Relaxed structures from a DFT study of interstitial H near the interface of ZrO2/SiO2 on Si(001)

They can include metastable forms and reference structures, such as a clean host or a free molecule. Learned potentials proposed many of the starting structures, and made any amorphous part.

A periodic cell (H5O130Si122Zr33, charge +1), relaxed in r2SCAN:
290
Lattice="10.8885 0 0 0 10.8885 0 1.0815 -0.3679 38.1182" pbc="T T T"
O 2.862 2.72 0.165
O 8.324 8.103 0.232
Si 4.04 3.847 0.299
Si 9.463 9.262 0.296
Si 1.597 1.725 0.428
Si 2.005 7.034 0.4
Si 4.106 9.372 0.434
Si 7.204 6.961 0.518
Si 7.517 1.791 0.583
Si 9.19 3.57 0.622
Si 2.83 0.041 1.627
Si 0.247 8.137 1.567
Si 8.485 0.014 1.739
Si 5.68 2.772 1.669
Si 3.036 5.45 1.741
Si 8.313 5.373 1.817
Si 5.636 8.185 1.765
Si 0.108 2.752 1.871
Si 4.277 1.366 2.991
Si 9.79 6.782 3.018
Si 1.537 9.521 3.019
Si 1.567 4.144 3.09
Si 4.348 6.792 3.15
Si 7.037 9.562 3.068
Si 9.79 1.285 3.215
Si 6.933 4.091 3.179
Si 5.632 0.016 4.403
Si 2.934 2.724 4.395
Si 2.918 8.177 4.407
Si 8.409 8.154 4.388
Si 8.355 2.694 4.462
Si 0.22 5.476 4.46
Si 0.263 10.824 4.514
Si 5.652 5.455 4.556
Si 6.986 1.349 5.803
Si 1.613 1.358 5.811
Si 4.256 4.067 5.822
Si 9.74 4.078 5.797
Si 1.574 6.831 5.803
Si 7.065 6.824 5.827
Si 4.291 9.529 5.785
Si 9.74 9.484 5.816
Si 8.366 -0.018 7.135
Si 2.957 0.002 7.184
Si 0.22 2.714 7.156
Si 5.641 2.715 7.16
Si 8.4 5.436 7.187
Si 2.914 5.456 7.157
Si 0.211 8.143 7.184
Si 5.668 8.177 7.161
Si 9.721 1.345 8.499
Si 4.319 1.367 8.549
Si 1.569 4.098 8.519
Si 7.003 4.068 8.519
Si 4.301 6.792 8.514
Si 1.576 9.509 8.523
Si 7.032 9.535 8.53
Si 9.755 6.79 8.563
Si 5.699 0.016 9.897
Si 11.066 -0.034 9.851
Si 8.348 2.692 9.875
Si 2.961 2.769 9.869
Si 5.648 5.424 9.886
Si 11.108 5.424 9.917
Si 2.955 8.156 9.882
Si 8.374 8.161 9.897
Si 1.566 1.364 11.106
Si 9.69 4.059 11.222
Si 6.996 6.795 11.238
Si 4.349 9.527 11.217
Si 7.023 1.359 11.321
Si 4.323 4.086 11.312
Si 1.607 6.787 11.258
Si 9.716 9.52 11.282
Si 2.973 0.075 12.439
Si 11.065 2.635 12.47
Si 8.331 5.429 12.595
Si 5.672 8.155 12.634
Si 11.128 8.161 12.59
Si 8.347 -0.041 12.704
Si 5.676 2.722 12.717
Si 2.979 5.48 12.669
Si 1.536 3.993 13.773
Si 1.682 9.58 13.778
Si 9.771 6.765 13.921
Si 4.274 1.295 13.987
Si 9.781 1.31 13.971
Si 7.024 4.116 14.092
Si 4.29 6.901 14.095
Si 6.978 9.499 14.128
Si 10.946 5.147 15.123
Si 0.541 0.134 15.191
Si 2.599 2.453 15.151
Si 3.298 8.751 15.25
Si 8.726 2.947 15.252
Si 8.221 7.831 15.32
Si 5.1 10.384 15.287
Si 5.896 5.783 15.39
O 1.563 1.299 15.721
O 9.846 4.064 15.741
O 7.135 6.776 15.899
H 0.834 5.811 16.194
O 3.025 3.296 16.471
O 8.165 2.171 16.577
O 11.103 10.112 16.576
H 5.409 -0.094 16.687
O 2.496 8.638 16.718
O 5.118 5.453 16.778
H 9.644 9.072 16.758
O 9.079 8.265 16.922
Si 1.313 9.346 17.575
O 6.44 3.561 17.91
Si 2.56 3.404 18.019
O 9.972 5.921 17.976
Si 7.819 2.724 18.064
O 1.029 4 18.105
Si 5.294 4.672 18.179
Si 9.85 7.476 18.322
O 11.267 8.226 18.302
O 9.184 3.491 18.542
O 2.641 1.944 18.674
O 3.794 4.256 18.668
Si 10.462 4.499 18.682
O 1.957 10.312 18.674
O 7.404 1.526 19.035
O 5.937 5.586 19.344
Si 2.038 0.772 19.591
O 8.981 7.767 19.649
O 11.412 1.232 19.952
O 6.602 10.104 20.033
O 10.691 4.823 20.231
Si 7.485 0.564 20.323
O 9.08 0.256 20.481
O 2.908 0.541 20.919
Si 6.372 5.219 20.868
Si 10.34 1.022 21.126
O 7.82 4.567 21.118
Si 9.182 8.037 21.274
Zr 5.933 8.838 21.397
O 5.285 4.171 21.493
O 10.405 8.964 21.543
O 6.36 6.692 21.561
O 7.043 1.224 21.717
O 3.241 5.75 21.741
O 10.002 2.43 21.914
Zr 9.714 4.479 21.885
O 4.084 8.232 21.916
O 9.31 6.628 22.109
O 7.854 8.639 22.075
O 2.869 3.13 22.209
Si 3.895 4.363 22.264
O 1.504 7.645 22.254
O 10.962 0.273 22.423
Si 2.986 7.171 22.458
O 5.283 10.34 22.658
Zr 3.171 1.019 22.846
O 11.298 4.817 23.199
Zr 11.543 9.216 23.195
Zr 7.575 6.661 23.404
O 2.536 9.947 23.371
Zr 6.57 0.868 23.634
O 4.89 1.984 23.7
O 1.594 1.796 23.804
O 3.851 4.594 23.916
O 6.461 5.036 23.914
O 8.855 4.883 23.987
Zr 10.414 1.529 24.072
O 8.401 2.006 24.079
O 3.329 7.206 24.124
O 5.866 7.65 24.096
Zr 1.847 3.82 24.229
Zr 4.399 9.215 24.248
Zr 10.419 6.019 24.835
O 11.448 7.833 24.778
O 8.722 7.469 24.865
O 10.632 10.598 24.851
O 6.23 10.151 24.971
Zr 7.51 3.633 25.136
Zr 5.018 5.949 25.084
O 3.709 0.312 25.17
O 10.981 3.098 25.336
O 1.378 5.467 25.559
O 6.587 1.683 25.654
Zr 4.537 2.215 25.859
O 2.703 3.021 25.985
O 5.586 4.025 26.037
Zr 2.124 7.305 26.142
O 3.715 8.748 26.152
O 6.696 6.277 26.427
O 3.75 6.02 26.634
O 8.583 9.771 26.623
O 9.774 5.999 26.71
Zr 6.782 -0.232 26.877
Zr 8.288 7.598 26.889
Zr 10.501 10.407 26.93
O 1.466 0.787 27
O 7.997 3.752 27.038
O 1.281 9.125 27.011
Zr 3.021 10.461 27.043
O 9.918 1.466 27.138
Zr 0.93 2.739 27.254
O 4.717 0.863 27.471
O 6.477 8.818 27.698
Zr 6.496 4.909 28.019
O 9.973 7.966 28.132
O 1.862 6.848 28.195
O 7.276 1.122 28.327
O 10.392 3.933 28.332
O 2.256 3.746 28.451
Zr 8.897 2.483 28.558
O 4.907 3.636 28.562
Zr 3.35 5.462 28.645
O 8.016 6.196 28.678
Zr 9.955 5.881 28.899
O 5.205 6.375 28.994
O 2.805 9.661 29.015
O 10.609 10.345 29.036
Zr 0.838 8.525 29.144
Zr 5.608 1.862 29.372
O 0.86 1.883 29.524
O 7.298 3.466 29.562
Zr 5.779 8.318 29.559
O 5.412 10.491 29.833
O 3.711 1.497 30.034
O 11.037 6.975 30.285
Zr 2.325 2.955 30.374
O 9.231 1.859 30.466
O 2.859 5.104 30.532
O 7.394 8.203 30.566
Zr 3.592 10.349 30.696
Zr 10.879 0.49 30.78
O 9.548 4.657 30.922
O 4.428 8.472 31.088
O 0.96 9.385 31.059
O 5.84 2.498 31.425
Zr 7.915 3.251 31.59
O 1.942 0.894 31.793
O 1.044 3.686 31.869
Si 7.698 8.415 32.14
O 3.513 3.389 32.244
Si 10.571 4.515 32.157
O 7.064 4.953 32.261
O 9.165 7.873 32.419
Zr 11.163 7.907 32.35
O 9.862 0.069 32.48
O 2.413 7.222 32.456
O 7.431 9.963 32.506
Si 4.83 2.6 32.703
Zr 2.519 5.187 32.665
O 7.804 1.712 32.837
O 11.219 5.838 32.806
O 3.177 9.849 32.894
O 6.503 7.596 32.966
Si 8.388 0.243 33.126
O 4.254 1.121 33.081
Si 2.735 0.494 33.179
O 4.729 5.942 33.179
Zr 4.069 7.975 33.189
O 9.754 3.612 33.273
Si 6.376 5.944 33.301
O 5.439 3.311 34.041
O 11.196 8.732 34.158
O 1.914 0.793 34.503
O 2.403 5.206 34.629
O 8.247 0.061 34.748
O 7.191 5.83 34.709
Si 9.978 3.445 34.929
O 3.394 7.613 35.04
O 11.502 2.889 35.276
O 3.481 2.546 35.527
O 8.785 2.51 35.456
O 9.638 4.915 35.498
O 9.246 7.471 35.454
Si 1.95 1.961 35.637
Si 5.109 2.797 35.569
Si 10.74 8.143 35.584
O 6.194 1.57 35.725
Si 8.483 6.058 35.679
Si 2.416 6.451 35.661
Si 7.807 1.243 35.759
O 11.803 6.984 35.959
O 5.436 3.803 36.816
O 10.794 9.23 36.821
O 1.864 1.264 37.101
O 2.853 5.87 37.117
O 7.857 5.991 37.179
O 8.157 0.777 37.258
H 5.839 9.574 37.343
H 10.764 3.631 37.417
O 4.107 7.866 38.081

A periodic cell (H5O130Si122Zr33, charge +1), relaxed in r2SCAN:
290
Lattice="10.8885 0 0 0 10.8885 0 1.0815 -0.3679 38.1182" pbc="T T T"
O 2.859 2.734 0.158
O 8.321 8.117 0.224
Si 4.038 3.859 0.299
Si 9.462 9.275 0.295
Si 1.596 1.737 0.427
Si 2.003 7.046 0.402
Si 4.103 9.385 0.434
Si 7.202 6.975 0.517
Si 7.516 1.803 0.584
Si 9.187 3.582 0.622
Si 2.827 0.053 1.627
Si 0.244 8.15 1.567
Si 8.483 0.026 1.739
Si 5.677 2.783 1.668
Si 3.034 5.462 1.741
Si 8.31 5.386 1.816
Si 5.633 8.197 1.763
Si 0.106 2.765 1.869
Si 4.273 1.379 2.99
Si 9.785 6.796 3.018
Si 1.533 9.535 3.019
Si 1.563 4.158 3.089
Si 4.345 6.805 3.15
Si 7.033 9.575 3.068
Si 9.787 1.3 3.215
Si 6.928 4.105 3.177
Si 5.628 0.029 4.403
Si 2.93 2.737 4.394
Si 2.914 8.191 4.407
Si 8.404 8.168 4.389
Si 8.35 2.709 4.462
Si 0.215 5.49 4.46
Si 0.258 10.838 4.514
Si 5.647 5.467 4.555
Si 1.608 1.373 5.811
Si 6.981 1.364 5.802
Si 4.251 4.08 5.822
Si 9.733 4.096 5.798
Si 1.568 6.846 5.803
Si 7.059 6.838 5.827
Si 4.285 9.544 5.785
Si 9.735 9.499 5.816
Si 8.36 -0.003 7.135
Si 2.951 0.018 7.185
Si 0.214 2.73 7.153
Si 5.636 2.73 7.161
Si 2.909 5.471 7.155
Si 8.392 5.453 7.19
Si 0.205 8.159 7.185
Si 5.662 8.191 7.16
Si 9.715 1.363 8.496
Si 1.561 4.115 8.516
Si 6.997 4.083 8.523
Si 4.293 6.808 8.513
Si 1.568 9.527 8.523
Si 7.026 9.547 8.53
Si 4.315 1.38 8.55
Si 9.743 6.813 8.566
Si 11.054 -0.016 9.85
Si 5.692 0.023 9.899
Si 8.344 2.704 9.876
Si 2.953 2.784 9.863
Si 5.643 5.445 9.887
Si 11.096 5.442 9.911
Si 2.95 8.177 9.881
Si 8.367 8.185 9.91
Si 1.563 1.376 11.1
Si 9.681 4.08 11.221
Si 1.584 6.818 11.246
Si 6.985 6.815 11.247
Si 4.347 9.534 11.226
Si 7.025 1.359 11.319
Si 4.312 4.104 11.304
Si 9.702 9.558 11.298
Si 2.961 0.081 12.437
Si 11.058 2.649 12.458
Si 2.96 5.513 12.644
Si 8.328 5.451 12.599
Si 11.115 8.192 12.591
Si 8.334 -0.015 12.747
Si 5.668 2.722 12.689
Si 5.674 8.177 12.657
Si 1.538 4.008 13.746
Si 1.664 9.607 13.79
Si 9.73 6.831 13.924
Si 4.276 1.302 13.968
Si 9.797 1.354 13.993
Si 6.997 4.115 14.065
Si 4.254 6.916 14.084
Si 6.986 9.492 14.179
Si 10.95 5.204 15.049
Si 2.623 2.488 15.12
Si 0.554 0.171 15.223
Si 8.722 3.009 15.247
Si 3.281 8.764 15.256
Si 5.088 10.396 15.287
Si 5.838 5.755 15.353
Si 8.217 7.843 15.447
O 1.571 1.367 15.691
O 9.772 4.224 15.785
O 7.08 6.728 15.808
H 0.819 5.83 16.165
O 3.058 3.314 16.456
O 8.221 2.208 16.585
O 11.19 10.206 16.617
H 5.366 -0.062 16.689
O 2.499 8.626 16.731
O 5.105 5.406 16.771
O 8.9 8.059 16.963
H 9.543 5.501 17.114
Si 1.293 9.325 17.573
O 6.562 3.632 17.943
Si 2.642 3.327 18.013
O 9.925 5.828 17.966
Si 7.875 2.706 18.083
O 1.11 3.952 18.167
Si 5.337 4.667 18.18
Si 9.751 7.57 18.232
O 11.24 8.152 18.227
O 2.677 1.838 18.603
O 9.283 3.407 18.598
O 3.877 4.144 18.692
Si 10.566 4.376 18.787
O 1.93 10.208 18.762
O 7.405 1.517 19.03
O 5.922 5.615 19.352
Si 2.063 0.716 19.584
O 9.008 7.703 19.657
O 0.575 1.259 19.96
O 6.637 10.091 20.027
Si 7.52 0.549 20.314
O 10.733 4.894 20.265
O 9.121 0.266 20.445
O 2.945 0.541 20.916
Si 6.387 5.23 20.864
Si 10.369 1.032 21.112
O 7.843 4.578 21.089
Si 9.212 8.021 21.268
Zr 5.958 8.837 21.392
O 5.317 4.173 21.503
O 10.427 8.96 21.529
O 6.38 6.694 21.571
O 7.089 1.204 21.714
O 3.269 5.752 21.742
O 10.023 2.446 21.886
Zr 9.711 4.482 21.92
O 4.108 8.236 21.927
O 9.336 6.628 22.129
O 7.881 8.633 22.066
O 2.894 3.134 22.207
Si 3.922 4.364 22.267
O 1.526 7.644 22.254
O 10.966 0.278 22.418
Si 3.009 7.172 22.459
O 5.31 10.34 22.654
Zr 3.193 1.023 22.839
O 11.317 4.817 23.201
Zr 0.672 9.217 23.186
Zr 7.592 6.677 23.414
O 2.551 9.952 23.364
Zr 6.597 0.867 23.631
O 4.917 1.984 23.691
O 1.61 1.799 23.792
O 3.874 4.593 23.92
O 6.486 5.045 23.921
O 8.877 4.882 23.978
Zr 10.436 1.525 24.076
O 8.425 2.015 24.071
O 3.349 7.206 24.125
O 5.886 7.658 24.103
Zr 1.868 3.821 24.23
Zr 4.416 9.22 24.241
Zr 10.44 6.026 24.837
O 11.467 7.836 24.774
O 10.651 10.597 24.849
O 8.742 7.474 24.872
O 6.247 10.158 24.97
Zr 7.526 3.633 25.142
Zr 5.037 5.953 25.089
O 3.725 0.317 25.16
O 11.002 3.098 25.335
O 6.611 1.688 25.649
O 1.398 5.471 25.558
Zr 4.556 2.216 25.85
O 2.723 3.02 25.983
O 5.603 4.026 26.038
Zr 2.144 7.31 26.142
O 3.733 8.755 26.148
O 6.713 6.281 26.431
O 3.769 6.025 26.636
O 8.598 9.775 26.623
O 9.792 6.001 26.709
Zr 6.798 -0.228 26.878
Zr 8.304 7.603 26.897
Zr 10.517 10.41 26.932
O 1.48 0.79 26.996
O 8.015 3.758 27.038
O 1.298 9.128 27.009
Zr 3.037 10.466 27.04
O 9.932 1.469 27.135
Zr 0.947 2.741 27.256
O 4.734 0.869 27.464
O 6.491 8.824 27.698
Zr 6.513 4.915 28.025
O 9.991 7.971 28.13
O 1.881 6.853 28.193
O 7.289 1.128 28.326
O 10.409 3.936 28.331
O 2.273 3.75 28.448
Zr 8.914 2.486 28.56
O 4.923 3.647 28.567
Zr 3.368 5.465 28.647
O 8.036 6.201 28.68
Zr 9.975 5.883 28.902
O 5.222 6.382 28.996
O 2.823 9.668 29.01
O 10.625 10.349 29.035
Zr 0.857 8.529 29.143
Zr 5.621 1.868 29.374
O 0.874 1.888 29.519
O 7.315 3.471 29.561
Zr 5.788 8.328 29.56
O 5.424 10.502 29.833
O 3.723 1.505 30.029
O 11.056 6.98 30.282
Zr 2.336 2.962 30.375
O 9.247 1.864 30.466
O 2.867 5.111 30.53
O 7.404 8.212 30.562
Zr 3.602 10.358 30.696
Zr 10.893 0.495 30.781
O 9.563 4.665 30.917
O 4.437 8.482 31.087
O 0.978 9.391 31.057
O 5.851 2.505 31.423
Zr 7.929 3.258 31.592
O 1.954 0.902 31.789
O 1.054 3.691 31.869
Si 7.71 8.42 32.137
O 3.524 3.396 32.239
Si 10.582 4.523 32.155
O 7.072 4.959 32.255
O 9.177 7.877 32.411
Zr 11.176 7.916 32.352
O 9.873 0.073 32.478
O 2.424 7.23 32.455
O 7.444 9.967 32.504
Si 4.841 2.608 32.702
Zr 2.531 5.194 32.667
O 7.816 1.717 32.831
O 11.23 5.846 32.804
O 3.186 9.858 32.894
O 6.513 7.601 32.961
Si 8.399 0.248 33.125
O 4.265 1.128 33.076
Si 2.745 0.503 33.178
O 4.737 5.95 33.175
Zr 4.079 7.984 33.193
O 9.759 3.623 33.267
Si 6.385 5.95 33.298
O 5.448 3.321 34.038
O 11.201 8.744 34.156
O 1.92 0.803 34.498
O 2.412 5.215 34.628
O 8.255 0.07 34.746
O 7.199 5.836 34.705
Si 9.983 3.454 34.926
O 3.401 7.621 35.038
O 11.508 2.9 35.269
O 8.789 2.519 35.448
O 9.251 7.481 35.447
O 3.486 2.555 35.519
O 9.644 4.926 35.494
Si 1.955 1.971 35.634
Si 5.115 2.806 35.568
Si 10.743 8.155 35.583
O 6.199 1.579 35.719
Si 8.488 6.068 35.678
Si 2.421 6.46 35.662
Si 7.812 1.253 35.757
O 11.807 6.994 35.951
O 5.439 3.813 36.814
O 10.798 9.24 36.819
O 1.866 1.274 37.096
O 2.853 5.88 37.118
O 7.86 6.002 37.175
O 8.161 0.789 37.256
H 5.834 9.586 37.341
H 10.755 3.639 37.412
O 4.103 7.879 38.078

A periodic cell (H5O130Si122Zr33, charge -1), relaxed in r2SCAN:
290
Lattice="10.8885 0 0 0 10.8885 0 1.0815 -0.3679 38.1182" pbc="T T T"
O 2.866 2.722 0.164
O 8.326 8.106 0.223
Si 4.045 3.848 0.303
Si 9.469 9.264 0.29
Si 1.601 1.726 0.434
Si 2.009 7.036 0.396
Si 4.11 9.375 0.445
Si 7.207 6.965 0.519
Si 7.52 1.791 0.585
Si 9.192 3.571 0.63
Si 2.833 0.043 1.637
Si 0.25 8.139 1.567
Si 8.49 0.014 1.739
Si 5.684 2.772 1.674
Si 3.037 5.453 1.741
Si 8.315 5.377 1.82
Si 5.641 8.186 1.772
Si 0.111 2.754 1.877
Si 4.28 1.369 3.001
Si 9.792 6.785 3.024
Si 1.538 9.521 3.026
Si 1.571 4.148 3.097
Si 7.042 9.565 3.075
Si 9.792 1.286 3.221
Si 6.935 4.094 3.185
Si 4.349 6.793 3.156
Si 5.637 0.018 4.415
Si 2.937 2.728 4.406
Si 2.92 8.179 4.417
Si 8.412 8.157 4.399
Si 8.357 2.697 4.472
Si 0.223 5.479 4.469
Si 0.264 10.826 4.523
Si 5.652 5.455 4.564
Si 1.615 1.361 5.821
Si 6.988 1.353 5.817
Si 4.259 4.069 5.836
Si 9.742 4.081 5.809
Si 1.576 6.834 5.816
Si 7.065 6.826 5.837
Si 4.293 9.532 5.797
Si 9.743 9.487 5.83
Si 2.959 0.007 7.197
Si 8.369 -0.015 7.151
Si 0.223 2.716 7.169
Si 5.643 2.718 7.178
Si 8.4 5.439 7.199
Si 2.917 5.459 7.172
Si 0.212 8.147 7.202
Si 5.67 8.18 7.175
Si 9.725 1.348 8.517
Si 1.571 4.102 8.534
Si 7.008 4.07 8.538
Si 4.302 6.796 8.533
Si 1.578 9.517 8.54
Si 7.035 9.535 8.546
Si 4.32 1.366 8.569
Si 9.751 6.795 8.579
Si 5.702 0.012 9.916
Si 11.065 -0.033 9.876
Si 8.356 2.694 9.895
Si 2.96 2.771 9.887
Si 5.657 5.432 9.905
Si 11.103 5.426 9.93
Si 2.958 8.166 9.9
Si 8.374 8.165 9.924
Si 1.563 1.369 11.131
Si 9.691 4.066 11.248
Si 4.362 9.519 11.247
Si 7.036 1.349 11.337
Si 4.33 4.089 11.323
Si 1.592 6.804 11.263
Si 6.998 6.801 11.271
Si 9.713 9.525 11.317
Si 2.977 0.073 12.452
Si 11.056 2.637 12.503
Si 8.342 5.44 12.627
Si 11.115 8.155 12.629
Si 5.696 2.722 12.719
Si 2.973 5.499 12.652
Si 5.686 8.161 12.684
Si 8.341 -0.045 12.75
Si 1.543 4.024 13.762
Si 1.676 9.591 13.792
Si 4.294 1.296 13.985
Si 9.771 1.319 14.015
Si 9.74 6.788 13.982
Si 7.035 4.107 14.102
Si 4.266 6.888 14.104
Si 7.013 9.469 14.2
Si 2.639 2.499 15.123
Si 10.957 5.165 15.134
Si 0.561 0.165 15.214
Si 8.721 2.955 15.317
Si 3.29 8.75 15.263
Si 5.106 10.382 15.293
Si 5.854 5.731 15.392
Si 8.244 7.828 15.504
O 1.583 1.364 15.649
O 9.887 4.053 15.726
O 7.03 6.788 15.797
H 0.864 5.819 16.196
O 3.058 3.32 16.454
O 8.148 2.211 16.627
O 11.21 10.215 16.605
H 5.379 -0.073 16.692
O 2.5 8.621 16.725
O 5.116 5.369 16.782
O 8.927 8.077 16.98
H 7.772 4.467 17.612
Si 1.292 9.328 17.578
O 5.983 3.119 17.905
Si 7.742 3.017 18.034
Si 2.552 3.388 17.997
O 10.019 5.876 18.018
O 1.047 3.97 18.076
Si 5.21 4.486 18.144
Si 9.796 7.461 18.222
O 11.236 8.208 18.259
O 2.67 1.895 18.595
O 9.372 3.324 18.7
O 3.677 4.317 18.702
Si 10.502 4.458 18.7
O 1.984 10.235 18.726
O 7.492 1.791 19.148
O 5.985 5.382 19.277
Si 2.079 0.747 19.543
O 9.011 7.73 19.648
O 0.584 1.237 19.939
O 6.63 10.238 20.026
Si 7.531 0.717 20.293
O 10.821 4.856 20.252
O 9.099 0.283 20.507
Si 6.367 5.186 20.821
O 2.965 0.572 20.887
Si 10.383 1.042 21.086
O 7.83 4.631 21.215
Si 9.216 8.021 21.232
Zr 5.983 8.89 21.295
O 5.301 4.153 21.515
O 6.317 6.69 21.472
O 10.394 8.991 21.567
O 3.281 5.775 21.732
O 7.093 1.278 21.752
Zr 9.769 4.489 21.806
O 10.052 2.432 21.93
O 4.144 8.269 21.976
O 7.85 8.598 22.018
O 9.377 6.642 22.132
O 2.856 3.16 22.204
O 1.55 7.685 22.217
Si 3.905 4.374 22.252
O 11.042 0.299 22.387
Si 3.025 7.194 22.442
O 5.346 10.341 22.626
Zr 3.176 1.038 22.799
O 11.311 4.828 23.195
Zr 0.682 9.241 23.16
Zr 7.567 6.607 23.3
O 2.573 9.975 23.357
Zr 6.59 0.879 23.608
O 4.894 1.987 23.682
O 1.627 1.814 23.816
O 3.86 4.597 23.913
O 6.464 5.013 23.922
Zr 10.44 1.552 24.011
O 8.864 4.87 23.985
O 8.428 2.008 24.103
O 3.333 7.203 24.116
O 5.887 7.609 24.095
Zr 1.859 3.837 24.218
Zr 4.443 9.199 24.186
O 11.449 7.856 24.747
Zr 10.412 6.045 24.772
O 8.681 7.443 24.818
O 10.642 10.621 24.824
O 6.247 10.141 24.956
Zr 7.541 3.638 25.124
Zr 5.034 5.951 25.078
O 3.734 0.323 25.175
O 10.994 3.093 25.328
O 1.365 5.487 25.543
O 6.593 1.686 25.646
Zr 4.544 2.223 25.822
O 2.715 3.042 25.991
O 5.603 4.03 26.058
Zr 2.127 7.317 26.104
O 3.724 8.751 26.112
O 6.683 6.293 26.45
O 3.747 6.024 26.626
O 8.596 9.773 26.598
O 9.768 6.017 26.67
Zr 6.8 -0.216 26.842
Zr 8.291 7.594 26.833
Zr 10.518 10.417 26.886
O 1.481 0.792 26.995
O 8.005 3.758 27.044
O 1.294 9.134 26.988
Zr 3.048 10.465 27
O 9.932 1.468 27.148
Zr 0.939 2.742 27.223
O 4.725 0.887 27.47
O 6.474 8.847 27.688
Zr 6.497 4.913 28.013
O 9.987 7.975 28.1
O 1.852 6.851 28.174
O 7.282 1.128 28.321
O 10.402 3.943 28.318
O 2.251 3.762 28.447
Zr 8.903 2.494 28.542
O 4.903 3.66 28.593
Zr 3.349 5.477 28.622
O 8.032 6.192 28.669
Zr 9.97 5.899 28.85
O 5.201 6.397 28.992
O 2.829 9.648 28.992
O 10.622 10.35 29.02
Zr 0.847 8.535 29.112
Zr 5.608 1.863 29.354
O 0.87 1.892 29.531
Zr 5.779 8.336 29.535
O 7.299 3.463 29.563
O 5.407 10.504 29.839
O 3.711 1.502 30.035
O 11.032 6.995 30.27
Zr 2.338 2.97 30.358
O 9.236 1.858 30.459
O 2.855 5.125 30.525
O 7.393 8.219 30.553
Zr 3.578 10.351 30.678
Zr 10.884 0.495 30.756
O 9.554 4.648 30.923
O 0.991 9.392 31.041
O 4.436 8.483 31.089
O 5.85 2.49 31.427
Zr 7.924 3.25 31.572
O 1.948 0.897 31.795
O 1.058 3.69 31.868
Si 7.704 8.425 32.123
O 3.529 3.404 32.232
Si 10.581 4.516 32.151
O 7.074 4.953 32.26
Zr 11.17 7.915 32.318
O 2.418 7.233 32.449
O 9.17 7.885 32.404
O 9.873 0.063 32.47
O 7.437 9.97 32.505
Zr 2.526 5.196 32.645
Si 4.838 2.608 32.699
O 7.826 1.72 32.838
O 11.226 5.847 32.79
O 3.189 9.858 32.901
O 6.516 7.601 32.958
Si 8.404 0.247 33.117
O 4.255 1.139 33.099
Si 2.742 0.502 33.177
O 4.74 5.951 33.171
Zr 4.079 7.985 33.169
O 9.777 3.618 33.281
Si 6.386 5.951 33.292
O 5.445 3.321 34.041
O 11.2 8.73 34.142
O 1.919 0.799 34.504
O 2.414 5.213 34.617
O 8.264 0.067 34.743
O 7.199 5.837 34.705
Si 9.992 3.452 34.931
O 3.406 7.621 35.031
O 11.514 2.897 35.287
O 9.254 7.474 35.448
O 3.491 2.549 35.533
O 8.8 2.514 35.459
O 9.644 4.92 35.505
Si 1.96 1.963 35.64
Si 5.119 2.801 35.566
Si 2.429 6.458 35.647
Si 10.75 8.145 35.569
O 6.207 1.576 35.718
Si 8.488 6.064 35.677
Si 7.82 1.248 35.753
O 11.814 6.988 35.948
O 5.445 3.802 36.818
O 10.802 9.228 36.813
O 1.873 1.263 37.103
O 2.862 5.879 37.107
O 7.859 5.999 37.176
O 8.164 0.781 37.255
H 10.762 3.628 37.421
H 5.843 9.578 37.352
O 4.112 7.87 38.082
